Relaxed structures from a DFT study of these cases:
- an O vacancy with added 2 H near the interface of amorphous HfO2 on amorphous In2O3
- an O vacancy near the interface of amorphous HfO2 on amorphous In2O3

They can include metastable forms and reference structures, such as a clean host or a free molecule. Learned potentials proposed many of the starting structures, and made any amorphous part.

A periodic cell (H2Hf40In52O157, charge +4), relaxed in r2SCAN:
251
Lattice="11 0 0 0 11 0 0 0 26.2338" pbc="T T T"
O 7.773 3.72 0.003
O 9.538 7.151 0.238
Hf 7.714 8.144 0.185
Hf 5.739 5.394 0.327
O 5.83 9.444 0.272
In 1.873 5.669 0.437
O 10.998 4.602 0.453
O 4.007 6.353 0.478
In 9.812 0.248 0.648
O 1.034 0.852 0.587
O 7.709 0.931 0.754
O 2.704 3.679 1.008
O 2.75 9.674 1.101
In 4.233 8.245 1.256
In 5.706 0.33 1.39
In 0.745 2.915 1.426
O 3.76 1.27 1.593
O 6.631 7.094 1.616
O 8.682 9.367 1.619
In 10.759 8.279 1.815
O 9.885 2.015 1.938
In 7.891 2.859 2.049
O 1.552 7.168 2.003
O 5.616 4.548 2.129
In 2.099 0.148 2.439
O 6.087 1.98 2.68
In 4.19 3.045 2.691
O 0.965 4.715 3.018
O 0.205 10.123 3.018
O 8.194 4.665 3.234
O 5.623 10.151 3.226
O 1.327 1.933 3.334
O 4.315 7.409 3.296
In 7.488 9.173 3.253
In 6.28 6.023 3.458
In 10.123 5.345 3.643
In 2.384 6.352 3.704
O 10.035 7.456 3.718
In 10.269 1.456 3.967
O 8.239 1.953 4.118
O 3.495 4.478 4.175
O 7.067 7.625 4.486
O 2.674 10.485 4.479
In 6.342 0.894 4.571
O 4.326 1.959 4.659
In 1.585 3.549 4.707
In 4.271 8.981 4.744
In 0.779 9.475 4.93
O 7.922 10.36 4.915
O 10.403 3.414 4.998
O 2.25 7.951 5.172
In 8.13 3.714 5.299
O 6.308 5.045 5.416
In 8.863 7.544 5.555
O 10.746 0.418 5.707
O 1.326 5.501 5.704
In 4.769 3.647 5.824
O 9.203 5.532 5.781
In 3.234 0.776 6.085
O 5.123 10.592 6.089
O 6.679 2.42 6.218
O 10.36 8.815 6.437
O 1.891 2.476 6.484
O 4.6 7.819 6.581
In 9.019 10.543 6.616
In 2.651 6.707 6.912
In 10.763 4.779 6.956
In 5.966 6.252 7.201
O 7.6 7.844 7.207
O 4.084 5.099 7.255
In 0.347 1.524 7.539
O 4.233 2.191 7.52
O 1.888 10.719 7.583
In 5.801 9.263 7.732
O 9.878 3.053 7.829
In 6.109 1.389 7.914
O 7.462 10.751 8.042
O 10.17 0.002 8.43
O 1.377 4.766 8.386
In 0.355 9.208 8.39
In 2.98 3.54 8.493
O 1.549 7.552 8.477
O 7.215 5.084 8.597
O 9.848 5.808 8.775
O 4.788 10.781 8.919
In 8.184 7.124 9.116
O 5.902 7.606 9.065
In 2.803 0.206 9.417
O 1.564 1.956 9.377
In 9.092 3.898 9.57
O 9.675 8.691 9.681
O 6.532 2.182 9.799
In 0.688 6.071 9.763
In 8.664 10.724 9.95
O 4.045 4.161 10.133
In 6.062 4.282 10.131
O 1.431 9.817 10.48
O 9.409 1.848 10.673
In 5.591 0.526 10.806
O 6.801 9.848 10.782
H 0.85 10.435 10.946
In 0.481 2.477 11.091
O 10.703 4.425 11.148
In 5.667 7.901 11.109
O 7.924 7.235 11.206
O 3.512 7.267 11.237
O 3.596 0.731 11.291
O 7.906 4.215 11.312
O 5.778 5.799 11.632
O 0.551 6.982 11.582
In 9.683 8.208 11.82
O 2.22 3.695 11.945
In 3.782 5.278 11.973
O 9.068 10.277 12.023
In 2.036 8.396 12.106
In 8.013 2.409 12.296
O 6.548 1.02 12.563
In 3.347 2.039 12.848
H 1.79 3.85 12.844
In 7.539 5.806 12.813
O 0.892 1.483 12.893
In 10.947 5.485 13.034
O 4.669 3.595 13.115
O 5.828 8.591 13.108
O 0.21 9.005 13.266
In 7.193 10.137 13.258
O 9.36 6.753 13.438
In 10.326 10.907 13.546
O 3.204 9.055 13.628
O 9.324 1.795 13.872
O 7.274 3.649 14.079
O 1.164 4.097 14.139
O 3.881 6.033 14.083
O 3.661 1.007 14.584
O 6.5 6.161 14.599
O 8.869 9.459 14.647
O 0.742 6.547 14.691
Hf 4.619 8.043 14.739
Hf 0.146 2.507 14.781
Hf 5.342 4.352 14.848
In 2.293 10.436 14.886
O 6.955 0.418 15.129
O 0.488 0.441 15.241
Hf 10.489 8.096 15.229
Hf 7.932 2.308 15.544
Hf 2.357 5.595 15.52
O 9.72 3.724 15.556
O 3.464 3.891 15.819
O 6.301 8.553 15.768
O 1.259 8.838 15.755
O 3.936 9.756 16.102
Hf 4.947 0.639 16.203
O 5.892 2.683 16.169
O 9.207 6.602 16.236
O 3.378 7.181 16.297
O 9.191 0.953 16.483
Hf 7.156 6.912 16.503
Hf 8.098 10.184 16.523
O 0.898 2.403 16.631
O 5.69 5.41 16.757
O 10.089 9.497 16.938
Hf 9.414 4.789 17.256
O 1.669 5.075 17.325
O 8.05 3.295 17.383
Hf 2.334 8.517 17.448
Hf 0.078 0.703 17.495
O 6.287 10.807 17.481
O 3.662 1.223 17.586
Hf 2.57 3.157 17.664
O 7.867 8.44 17.741
O 1.57 10.407 17.899
Hf 6.268 4.034 18.02
O 0.64 7.514 18.061
O 7.692 5.654 18.238
O 4.401 3.499 18.513
O 10.588 4.483 18.768
O 8.494 10.465 18.787
Hf 9.959 8.655 18.851
O 10.07 1.612 19.042
O 1.501 1.703 18.954
Hf 6.588 9.732 19.14
O 3.253 9.118 19.19
Hf 1.176 5.865 19.349
O 5.859 7.885 19.328
Hf 2.957 0.202 19.39
O 3.091 6.414 19.412
O 2.138 3.951 19.607
O 9.033 7.262 19.902
O 5.003 10.801 19.896
Hf 0.235 2.968 20.14
O 6.141 4.496 20.064
Hf 7.151 6.439 20.217
O 10.521 9.979 20.228
Hf 8.936 0.654 20.449
Hf 4.112 3.692 20.514
Hf 4.031 7.696 20.473
O 7.212 1.849 20.599
O 0.47 7.49 20.569
O 3.677 1.745 20.774
O 7.215 10.278 21.051
O 0.289 4.951 21.155
O 1.944 10.789 21.195
O 8.442 5.166 21.269
O 9.586 2.526 21.358
O 5.476 6.678 21.453
Hf 5.641 0.824 21.553
Hf 0.86 9.138 21.71
Hf 7.465 3.533 21.849
Hf 9.901 6.565 21.832
O 3.207 4.759 21.941
O 1.097 2.506 21.981
O 7.796 7.613 21.997
O 2.778 8.108 21.984
O 5.379 2.892 22.145
O 9.332 0.161 22.388
O 10.02 8.559 22.61
O 4.259 10.961 22.724
Hf 2.468 1.097 22.821
Hf 8.063 9.585 22.884
Hf 1.324 4.471 22.995
O 0.699 6.511 23.137
O 6.455 4.833 23.178
Hf 10.23 1.825 23.314
Hf 6.44 6.856 23.352
O 6.789 0.379 23.517
O 8.215 2.84 23.547
Hf 4.441 4.429 23.6
O 6.163 8.887 23.618
O 0.812 0.638 23.834
O 2.995 2.856 23.796
O 1.174 9.083 23.788
O 9.283 6.298 23.883
O 4.521 6.483 23.872
O 10.776 3.7 24.014
Hf 2.619 7.35 23.951
O 2.499 5.253 24.494
Hf 5.023 10.334 24.524
Hf 10.485 7.905 24.655
O 8.598 9.031 24.783
O 3.136 0.458 24.86
O 3.53 8.926 24.925
O 9.348 1.177 25.052
Hf 7.415 1.808 25.104
In 9.423 4.797 25.354
O 6.898 6.584 25.358
O 5.004 3.866 25.476
Hf 1.768 10.123 25.537
O 5.481 1.125 25.599
O 1.292 7.395 25.572
In 3.545 2.263 25.867
O 10.874 9.513 26.215

A periodic cell (H2Hf40In52O157, charge +4), relaxed in r2SCAN:
251
Lattice="11 0 0 0 11 0 0 0 26.2338" pbc="T T T"
O 7.749 3.727 0.014
O 9.518 7.145 0.241
Hf 7.696 8.143 0.213
Hf 5.731 5.388 0.341
O 5.804 9.437 0.281
O 10.984 4.599 0.447
In 1.857 5.669 0.462
O 3.996 6.347 0.479
O 1.014 0.836 0.59
In 9.787 0.246 0.658
O 7.683 0.926 0.759
O 2.694 3.674 1.003
O 2.745 9.672 1.108
In 4.216 8.229 1.289
In 5.688 0.316 1.415
In 0.732 2.91 1.424
O 3.746 1.264 1.607
O 6.615 7.071 1.609
O 8.663 9.372 1.631
In 10.76 8.287 1.842
O 9.867 2.01 1.934
O 1.566 7.182 2.005
In 7.873 2.857 2.064
O 5.613 4.538 2.134
In 2.092 0.14 2.459
O 6.078 1.967 2.69
In 4.193 3.037 2.705
O 0.967 4.707 2.968
O 0.209 10.112 3.043
O 8.184 4.661 3.219
O 1.313 1.927 3.317
O 4.322 7.411 3.314
In 7.498 9.196 3.292
O 5.621 10.149 3.253
In 6.292 6.016 3.465
In 10.12 5.331 3.606
In 2.378 6.363 3.716
O 10.023 7.435 3.692
In 10.257 1.453 3.966
O 8.229 1.964 4.12
O 3.507 4.48 4.165
O 7.094 7.616 4.48
O 2.687 10.512 4.488
In 6.339 0.905 4.608
O 4.339 1.965 4.674
In 1.6 3.548 4.667
In 4.269 8.996 4.768
O 7.92 10.386 4.942
O 10.415 3.424 4.958
In 0.799 9.518 4.988
O 2.27 7.981 5.172
In 8.131 3.709 5.313
O 6.317 5.04 5.415
O 1.333 5.534 5.606
In 8.897 7.546 5.557
O 10.729 0.423 5.697
O 9.2 5.528 5.737
In 4.776 3.653 5.84
In 3.241 0.796 6.117
O 5.121 10.611 6.129
O 6.698 2.412 6.26
O 1.896 2.508 6.455
O 10.37 8.82 6.456
O 4.606 7.845 6.606
In 9.013 10.518 6.652
In 10.784 4.779 6.867
In 2.65 6.699 6.89
O 4.111 5.127 7.25
In 5.98 6.279 7.18
O 7.589 7.855 7.176
In 0.354 1.531 7.505
O 4.25 2.234 7.521
O 1.89 10.796 7.556
O 9.871 3.071 7.757
In 5.752 9.289 7.791
In 6.094 1.387 7.966
O 7.436 10.734 8.09
O 1.425 4.823 8.241
O 10.148 0.035 8.407
O 1.558 7.574 8.414
In 2.985 3.558 8.501
In 0.422 9.284 8.484
O 7.217 5.089 8.6
O 9.839 5.87 8.641
O 4.736 10.82 8.99
In 8.193 7.168 9.08
O 5.957 7.617 9.097
O 1.562 2.033 9.333
In 9.058 3.964 9.445
In 2.72 0.218 9.502
In 0.678 6.077 9.633
O 9.64 8.723 9.647
O 6.519 2.172 9.863
In 8.664 10.732 9.962
O 4.059 4.179 10.135
In 6.065 4.29 10.144
O 1.393 9.874 10.362
O 9.413 1.784 10.639
In 5.494 0.574 10.897
O 10.633 4.443 10.912
O 6.73 9.88 10.865
In 0.44 2.519 11.005
O 7.933 4.183 11.248
O 7.996 7.26 11.221
In 5.719 7.904 11.153
O 3.518 0.931 11.348
O 3.624 7.349 11.31
O 0.674 7.026 11.435
O 5.834 5.784 11.705
In 9.808 8.17 11.724
In 2.071 8.601 11.843
O 2.036 4.111 11.905
In 3.774 5.342 11.939
O 9.028 10.229 12.053
In 8.03 2.348 12.181
O 6.555 1.019 12.618
In 7.74 5.764 12.701
In 3.04 2.316 12.812
In 0.452 5.336 12.767
O 0.876 1.645 12.88
O 4.574 3.652 13.147
O 5.817 8.572 13.183
O 0.174 8.971 13.189
In 7.189 10.105 13.221
O 9.668 6.485 13.344
O 3.107 9.171 13.533
In 10.297 10.875 13.528
O 9.319 1.825 13.844
O 7.292 3.587 13.973
O 4.063 6.056 14.215
O 1.258 4.046 14.38
O 1.014 6.555 14.492
O 6.901 6.048 14.594
O 3.475 1.291 14.663
Hf 5.514 4.438 14.72
Hf 4.474 8.137 14.708
O 8.898 9.378 14.749
Hf 0.152 2.496 14.758
H 9.466 4.641 14.816
In 2.239 10.523 14.812
Hf 10.543 7.887 14.958
O 6.96 0.399 15.145
O 0.455 0.471 15.187
H 3.386 2.898 15.307
O 9.67 3.931 15.45
Hf 7.849 2.262 15.46
Hf 2.418 5.569 15.517
O 1.079 8.884 15.703
O 3.494 3.746 15.81
O 6.096 8.44 15.831
O 3.876 9.868 15.991
O 5.869 2.715 16.098
Hf 4.899 0.681 16.198
O 9.315 6.586 16.224
O 3.252 7.285 16.278
O 9.198 1.093 16.443
Hf 7.157 6.943 16.438
Hf 8.175 10.255 16.573
O 0.816 2.454 16.654
O 5.65 5.443 16.657
O 10.146 9.836 17.194
O 8.012 3.358 17.285
Hf 9.34 4.87 17.367
O 1.779 5.082 17.35
Hf 2.197 8.599 17.384
O 6.234 10.793 17.446
Hf 0.023 0.723 17.542
O 3.687 1.278 17.634
O 7.964 8.475 17.648
Hf 2.478 3.115 17.782
O 1.659 10.531 17.794
Hf 6.204 4.079 17.957
O 0.621 7.528 18.089
O 7.644 5.697 18.212
O 4.34 3.599 18.486
O 10.597 4.522 18.778
O 8.368 10.541 18.831
Hf 9.962 8.672 18.879
O 1.453 1.699 19.004
O 10.016 1.647 19.077
Hf 6.527 9.748 19.129
O 3.155 9.085 19.155
O 5.856 7.878 19.285
Hf 2.931 0.188 19.405
Hf 1.193 5.886 19.39
O 3.12 6.323 19.557
O 2.086 3.937 19.658
O 8.975 7.286 19.902
O 4.942 10.741 19.928
O 6.12 4.518 20.022
Hf 0.182 2.987 20.196
Hf 7.109 6.459 20.245
O 10.499 10.007 20.238
Hf 8.874 0.674 20.474
Hf 4.106 3.737 20.518
Hf 4.012 7.736 20.475
O 7.165 1.865 20.613
O 0.431 7.506 20.574
O 3.693 1.769 20.723
O 7.154 10.281 21.071
O 0.26 4.965 21.17
O 1.927 10.8 21.202
O 8.423 5.167 21.253
O 9.535 2.551 21.393
O 5.449 6.728 21.459
Hf 5.603 0.832 21.568
Hf 0.838 9.15 21.733
Hf 9.863 6.578 21.847
Hf 7.44 3.545 21.867
O 1.063 2.51 21.998
O 3.175 4.74 21.965
O 7.773 7.608 22.02
O 2.752 8.128 21.984
O 5.348 2.915 22.149
O 9.288 0.173 22.402
O 9.992 8.572 22.617
O 4.22 10.985 22.738
Hf 2.428 1.107 22.852
Hf 8.025 9.598 22.898
Hf 1.297 4.482 23.021
O 0.682 6.524 23.138
O 6.425 4.861 23.155
Hf 10.187 1.833 23.343
Hf 6.404 6.878 23.38
O 6.749 0.397 23.524
O 8.172 2.854 23.567
Hf 4.415 4.43 23.615
O 6.124 8.905 23.615
O 0.771 0.642 23.841
O 2.965 2.857 23.816
O 1.148 9.092 23.799
O 9.271 6.299 23.886
O 4.489 6.487 23.872
O 10.743 3.707 24.023
Hf 2.591 7.357 23.962
O 2.475 5.258 24.508
Hf 4.989 10.34 24.541
Hf 10.459 7.912 24.67
O 8.561 9.027 24.79
O 3.099 0.46 24.873
O 3.505 8.931 24.923
O 9.31 1.182 25.065
Hf 7.375 1.821 25.13
In 9.396 4.816 25.378
O 6.883 6.584 25.361
O 5.005 3.856 25.472
O 5.451 1.119 25.619
O 1.269 7.397 25.579
Hf 1.746 10.117 25.568
In 3.531 2.259 25.886
O 10.845 9.507 26.225

A periodic cell (H2Hf40In52O157, charge +4), relaxed in r2SCAN:
251
Lattice="11 0 0 0 11 0 0 0 26.2338" pbc="T T T"
O 7.753 3.734 0.017
Hf 7.704 8.148 0.218
Hf 5.748 5.389 0.345
O 9.528 7.157 0.251
O 5.807 9.437 0.292
O 10.985 4.61 0.46
In 1.866 5.672 0.466
O 4.01 6.344 0.486
O 1.027 0.848 0.582
In 9.791 0.25 0.652
O 7.691 0.933 0.758
O 2.704 3.679 1.002
O 2.747 9.687 1.103
In 4.203 8.233 1.277
In 5.699 0.318 1.416
In 0.744 2.912 1.412
O 3.759 1.272 1.607
O 6.644 7.066 1.618
O 8.671 9.385 1.633
In 10.775 8.298 1.84
O 9.881 2.014 1.926
O 1.589 7.2 2.004
In 7.887 2.86 2.061
O 5.629 4.54 2.14
In 2.104 0.15 2.455
O 6.093 1.971 2.689
In 4.207 3.042 2.703
O 0.992 4.725 2.967
O 0.221 10.126 3.045
O 8.201 4.661 3.22
O 1.331 1.939 3.309
O 4.338 7.421 3.308
In 7.507 9.192 3.29
O 5.635 10.159 3.261
In 6.312 6.017 3.468
In 10.136 5.338 3.589
In 2.399 6.373 3.712
O 10.034 7.442 3.686
In 10.278 1.454 3.954
O 8.25 1.962 4.114
O 3.53 4.487 4.166
O 7.105 7.62 4.488
O 2.705 10.523 4.486
In 6.358 0.911 4.6
O 4.357 1.97 4.673
In 1.619 3.556 4.661
In 4.286 9.007 4.758
O 10.437 3.429 4.945
O 7.928 10.384 4.942
In 0.818 9.528 4.986
O 2.288 7.992 5.168
In 8.165 3.707 5.311
O 6.346 5.043 5.424
O 1.363 5.542 5.608
In 8.913 7.548 5.556
O 10.75 0.433 5.691
O 9.225 5.533 5.729
In 4.8 3.66 5.833
In 3.257 0.807 6.117
O 5.139 10.623 6.135
O 6.728 2.412 6.253
O 1.916 2.52 6.452
O 10.386 8.824 6.45
O 4.626 7.85 6.598
In 9.033 10.524 6.636
In 10.811 4.796 6.86
In 2.676 6.711 6.883
In 6.002 6.283 7.184
O 7.604 7.846 7.18
O 4.136 5.137 7.251
In 0.365 1.549 7.502
O 4.283 2.248 7.512
O 1.907 10.806 7.552
O 9.882 3.094 7.74
In 5.758 9.296 7.782
In 6.119 1.384 7.949
O 7.454 10.722 8.093
O 1.446 4.833 8.248
O 10.165 0.033 8.384
O 1.577 7.588 8.399
In 3.014 3.571 8.488
In 0.442 9.294 8.476
O 7.243 5.099 8.64
O 9.857 5.9 8.63
O 4.747 10.841 8.983
In 8.201 7.181 9.09
O 5.966 7.64 9.1
O 1.594 2.049 9.308
In 9.089 3.995 9.441
In 2.727 0.227 9.504
In 0.696 6.104 9.622
O 9.646 8.743 9.661
O 6.597 2.161 9.845
In 8.687 10.719 9.937
O 4.092 4.144 10.141
In 6.1 4.264 10.17
O 1.416 9.867 10.354
O 9.543 1.78 10.542
In 5.475 0.624 10.879
O 10.652 4.458 10.891
O 6.692 9.914 10.909
In 0.555 2.576 11.011
In 5.683 7.915 11.15
O 7.982 7.293 11.225
O 3.507 0.982 11.345
O 7.966 4.156 11.316
O 3.601 7.316 11.281
O 0.64 7.051 11.419
O 5.832 5.786 11.685
In 9.794 8.2 11.746
In 2.065 8.584 11.845
O 2.029 4.112 11.936
In 3.776 5.315 11.934
In 8.207 2.237 12.05
O 9 10.293 12.071
O 6.568 1.113 12.579
In 7.692 5.811 12.706
In 0.432 5.359 12.756
O 0.887 1.693 12.912
In 3.034 2.279 12.927
O 4.53 3.65 13.167
O 5.83 8.526 13.195
O 0.177 8.996 13.191
In 7.125 10.134 13.191
O 9.638 6.505 13.342
H 6.404 2.578 13.486
O 3.123 9.112 13.53
In 10.238 10.832 13.639
O 9.288 1.81 13.849
O 6.974 3.276 13.913
O 4.079 6.066 14.236
O 1.145 4.1 14.409
O 1.049 6.611 14.396
O 3.591 1.075 14.58
O 6.983 5.76 14.669
Hf 0.117 2.503 14.757
H 9.376 4.655 14.809
Hf 4.462 8.111 14.752
O 8.928 9.35 14.761
In 2.233 10.45 14.806
Hf 5.294 4.404 14.87
Hf 10.567 7.851 14.966
O 6.964 0.372 15.113
O 0.49 0.483 15.205
O 9.514 3.887 15.392
Hf 7.845 2.209 15.551
Hf 2.372 5.565 15.552
O 1.082 8.863 15.741
O 6.153 8.343 15.787
O 3.492 3.901 15.883
O 3.844 9.79 16.058
Hf 4.857 0.668 16.194
O 5.867 2.665 16.21
O 9.373 6.53 16.221
O 3.26 7.246 16.314
O 9.197 1.045 16.435
Hf 7.206 6.866 16.449
Hf 8.169 10.188 16.582
O 0.752 2.497 16.663
O 5.677 5.447 16.764
O 10.141 9.843 17.223
O 1.63 5.107 17.346
O 8.04 3.297 17.353
Hf 9.375 4.812 17.374
Hf 2.247 8.598 17.421
O 6.222 10.72 17.397
Hf 0.044 0.722 17.55
O 3.636 1.27 17.598
O 8.006 8.417 17.636
Hf 2.511 3.163 17.692
O 1.639 10.503 17.853
Hf 6.233 4.043 18.02
O 0.638 7.551 18.117
O 7.715 5.659 18.235
O 4.363 3.541 18.516
O 10.564 4.511 18.842
O 8.331 10.536 18.83
Hf 9.984 8.661 18.893
O 1.466 1.717 18.98
O 10.024 1.627 19.077
Hf 6.492 9.771 19.141
O 3.223 9.113 19.176
O 5.869 7.89 19.309
Hf 2.926 0.217 19.415
Hf 1.179 5.886 19.393
O 3.106 6.35 19.514
O 2.099 3.953 19.62
O 8.988 7.289 19.925
O 4.962 10.853 19.892
O 6.122 4.527 20.05
Hf 0.205 2.976 20.186
Hf 7.125 6.47 20.254
O 10.476 10.008 20.258
Hf 8.874 0.668 20.471
Hf 4.085 3.727 20.525
Hf 4.01 7.717 20.486
O 7.171 1.878 20.614
O 0.433 7.514 20.591
O 3.644 1.778 20.79
O 7.135 10.289 21.087
O 0.28 4.967 21.186
O 1.918 10.8 21.2
O 8.429 5.174 21.271
O 9.549 2.543 21.386
O 5.455 6.723 21.467
Hf 5.612 0.85 21.586
Hf 0.832 9.158 21.745
Hf 7.446 3.553 21.872
Hf 9.873 6.578 21.858
O 1.069 2.518 22.003
O 3.176 4.763 21.963
O 7.774 7.615 22.028
O 2.75 8.126 21.988
O 5.353 2.92 22.157
O 9.282 0.176 22.407
O 9.992 8.575 22.631
O 4.228 10.965 22.73
Hf 2.445 1.113 22.84
Hf 8.029 9.599 22.904
Hf 1.302 4.483 23.026
O 6.429 4.863 23.17
O 0.681 6.527 23.154
Hf 10.197 1.834 23.334
Hf 6.408 6.88 23.386
O 6.75 0.407 23.531
O 8.183 2.86 23.569
Hf 4.419 4.441 23.618
O 6.133 8.908 23.631
O 0.781 0.639 23.829
O 2.972 2.866 23.813
O 1.152 9.092 23.807
O 9.271 6.303 23.898
O 4.493 6.496 23.877
O 10.751 3.704 24.033
Hf 2.593 7.36 23.967
O 2.483 5.263 24.514
Hf 4.995 10.343 24.544
Hf 10.464 7.913 24.679
O 8.569 9.037 24.798
O 3.111 0.47 24.863
O 3.507 8.936 24.931
O 9.319 1.187 25.062
Hf 7.383 1.824 25.127
In 9.404 4.811 25.376
O 6.888 6.593 25.367
O 5.013 3.862 25.474
O 5.458 1.122 25.623
O 1.274 7.398 25.588
Hf 1.75 10.135 25.559
In 3.543 2.265 25.883
O 10.856 9.517 26.229

A periodic cell (H2Hf40In52O157, charge +4), relaxed in r2SCAN:
251
Lattice="11 0 0 0 11 0 0 0 26.2338" pbc="T T T"
Hf 7.706 8.125 0.211
Hf 5.697 5.401 0.33
O 9.524 7.146 0.256
O 5.803 9.434 0.279
O 10.975 4.588 0.438
In 1.846 5.658 0.479
O 3.971 6.353 0.487
O 1.021 0.843 0.576
In 9.797 0.235 0.655
O 7.695 0.908 0.755
O 2.696 3.668 1
O 2.737 9.685 1.096
In 4.203 8.242 1.279
In 5.696 0.32 1.402
In 0.733 2.903 1.406
O 3.757 1.27 1.6
O 6.596 7.08 1.601
O 8.668 9.369 1.627
In 10.77 8.301 1.837
O 9.87 2.009 1.926
In 7.881 2.867 2.048
O 1.575 7.203 2.006
O 5.622 4.553 2.128
In 2.094 0.157 2.443
O 6.087 1.979 2.673
In 4.198 3.053 2.69
O 0.973 4.735 2.955
O 0.208 10.141 3.037
O 8.194 4.681 3.208
O 1.322 1.95 3.31
O 4.325 7.442 3.315
In 7.501 9.228 3.287
O 5.624 10.178 3.259
In 6.3 6.041 3.455
In 10.127 5.359 3.594
In 2.386 6.398 3.721
O 10.055 7.464 3.701
In 10.266 1.482 3.96
O 8.236 1.994 4.115
O 3.517 4.509 4.155
O 7.119 7.638 4.466
O 2.688 10.554 4.49
In 6.347 0.941 4.601
O 4.356 2.005 4.669
In 1.604 3.583 4.652
In 4.271 9.036 4.76
O 7.922 10.417 4.941
O 10.424 3.452 4.961
In 0.802 9.553 4.978
O 2.276 8.023 5.176
In 8.147 3.745 5.301
O 6.336 5.085 5.421
O 1.353 5.573 5.605
In 8.916 7.582 5.552
O 10.743 0.471 5.702
O 9.216 5.563 5.732
In 4.79 3.703 5.827
In 3.247 0.851 6.112
O 5.12 10.661 6.129
O 6.717 2.453 6.257
O 1.911 2.572 6.455
O 10.38 8.872 6.46
O 4.62 7.893 6.601
In 9.022 10.569 6.643
In 10.803 4.84 6.875
In 2.66 6.753 6.899
O 4.137 5.184 7.247
In 6.006 6.333 7.188
O 7.611 7.9 7.168
In 0.361 1.608 7.507
O 4.267 2.296 7.519
O 1.9 10.881 7.576
O 9.904 3.154 7.797
In 5.751 9.358 7.777
In 6.112 1.457 7.976
O 7.446 10.789 8.09
O 1.463 4.944 8.247
O 10.147 0.113 8.401
O 1.599 7.688 8.424
In 3.015 3.651 8.485
In 0.434 9.377 8.482
O 9.85 5.95 8.635
O 7.237 5.155 8.661
O 4.757 10.902 9.004
In 8.216 7.258 9.084
O 5.977 7.701 9.081
O 1.598 2.142 9.326
In 2.742 0.328 9.503
In 9.076 4.049 9.489
In 0.678 6.208 9.623
O 9.677 8.795 9.663
O 6.575 2.238 9.873
In 8.677 10.79 9.949
O 4.065 4.211 10.164
In 6.084 4.338 10.198
O 1.388 10.003 10.381
O 9.513 1.898 10.659
In 5.505 0.667 10.92
O 10.681 4.585 10.906
O 6.726 9.959 10.888
In 0.553 2.699 11.017
In 5.691 7.992 11.127
O 3.622 7.369 11.207
O 7.994 7.409 11.213
O 3.519 0.985 11.373
O 7.963 4.26 11.354
O 0.676 7.145 11.44
O 5.832 5.879 11.68
In 2.132 8.666 11.746
In 9.829 8.282 11.789
In 3.785 5.381 11.965
O 9.055 10.335 12.025
O 2.043 4.16 12.08
In 8.105 2.363 12.181
O 6.589 1.096 12.625
In 7.712 5.973 12.689
In 0.377 5.467 12.791
O 0.874 1.779 12.9
In 3.099 2.314 12.929
O 4.669 3.636 13.093
O 5.773 8.621 13.177
In 7.198 10.147 13.201
In 10.491 0.079 13.296
O 0.168 9.111 13.288
O 9.657 6.666 13.362
O 2.99 8.932 13.602
O 9.299 1.77 13.884
O 7.296 3.501 14.068
O 4.059 6.037 14.208
H 1.693 7.609 14.196
H 7.961 4.156 14.344
O 1.162 6.801 14.369
O 0.984 4.299 14.505
O 3.561 1.059 14.554
O 6.89 5.902 14.6
O 8.718 9.241 14.672
Hf 0.067 2.597 14.827
Hf 5.342 4.361 14.818
Hf 4.517 8.1 14.762
In 2.223 10.443 14.83
O 6.91 0.321 15.133
O 0.45 0.496 15.178
Hf 10.39 8.119 15.151
Hf 7.9 2.127 15.644
O 9.507 3.65 15.586
Hf 2.416 5.5 15.576
O 3.498 3.837 15.808
O 6.198 8.39 15.815
O 1.171 8.853 15.757
O 3.899 9.778 15.995
O 5.875 2.64 16.134
Hf 4.878 0.641 16.155
O 9.324 6.536 16.247
O 3.294 7.206 16.32
O 9.133 0.837 16.527
Hf 7.19 6.825 16.453
Hf 8.031 10.059 16.507
O 0.792 2.417 16.683
O 5.674 5.395 16.709
O 10.038 9.436 16.904
Hf 9.361 4.723 17.311
O 1.706 5.044 17.361
O 6.208 10.729 17.446
Hf 0.038 0.665 17.486
O 7.987 3.187 17.474
Hf 2.226 8.494 17.456
O 3.622 1.19 17.578
Hf 2.527 3.087 17.71
O 7.854 8.354 17.728
O 1.537 10.396 17.891
Hf 6.22 4.008 18.009
O 0.613 7.471 18.11
O 7.671 5.606 18.212
O 4.365 3.467 18.512
O 10.584 4.434 18.775
Hf 9.89 8.604 18.827
O 8.439 10.396 18.782
O 10.048 1.55 19.041
O 1.477 1.658 18.961
Hf 6.526 9.698 19.133
O 3.206 9.064 19.181
O 5.835 7.851 19.348
Hf 2.925 0.153 19.41
Hf 1.165 5.821 19.396
O 3.087 6.324 19.492
O 2.109 3.89 19.63
O 9.018 7.198 19.899
O 4.961 10.758 19.906
O 6.111 4.474 20.045
Hf 0.206 2.916 20.16
Hf 7.122 6.407 20.233
O 10.482 9.911 20.208
Hf 8.897 0.599 20.443
Hf 4.089 3.665 20.526
Hf 4.007 7.662 20.495
O 7.184 1.807 20.599
O 0.465 7.42 20.617
O 3.651 1.711 20.774
O 7.179 10.239 21.047
O 0.263 4.894 21.17
O 1.91 10.749 21.194
O 8.417 5.12 21.267
O 9.557 2.474 21.354
O 5.452 6.642 21.468
Hf 5.618 0.786 21.566
Hf 0.827 9.094 21.718
Hf 9.879 6.517 21.849
Hf 7.442 3.49 21.854
O 1.069 2.456 21.99
O 3.181 4.717 21.953
O 7.773 7.57 21.994
O 2.755 8.076 22.002
O 5.356 2.859 22.142
O 9.313 0.111 22.375
O 9.993 8.514 22.614
O 4.231 10.921 22.725
Hf 2.451 1.063 22.83
Hf 8.035 9.548 22.887
Hf 1.307 4.429 23.02
O 6.435 4.798 23.177
O 0.667 6.457 23.163
Hf 10.207 1.775 23.313
Hf 6.428 6.822 23.371
O 6.762 0.346 23.505
O 8.198 2.798 23.542
Hf 4.421 4.401 23.614
O 6.136 8.854 23.613
O 0.795 0.593 23.839
O 2.969 2.826 23.8
O 1.143 9.042 23.794
O 9.247 6.263 23.889
O 4.51 6.45 23.894
O 10.752 3.647 24.017
Hf 2.596 7.316 23.972
O 2.486 5.221 24.505
Hf 5.003 10.301 24.535
Hf 10.461 7.872 24.671
O 8.57 8.997 24.781
O 3.123 0.438 24.859
O 3.503 8.903 24.926
O 9.325 1.127 25.042
Hf 7.397 1.781 25.115
In 9.4 4.753 25.342
O 6.889 6.562 25.366
O 4.99 3.847 25.484
Hf 1.745 10.11 25.535
O 5.467 1.1 25.596
O 1.267 7.363 25.583
In 3.532 2.241 25.875
O 7.77 3.673 26.221
O 10.856 9.499 26.22
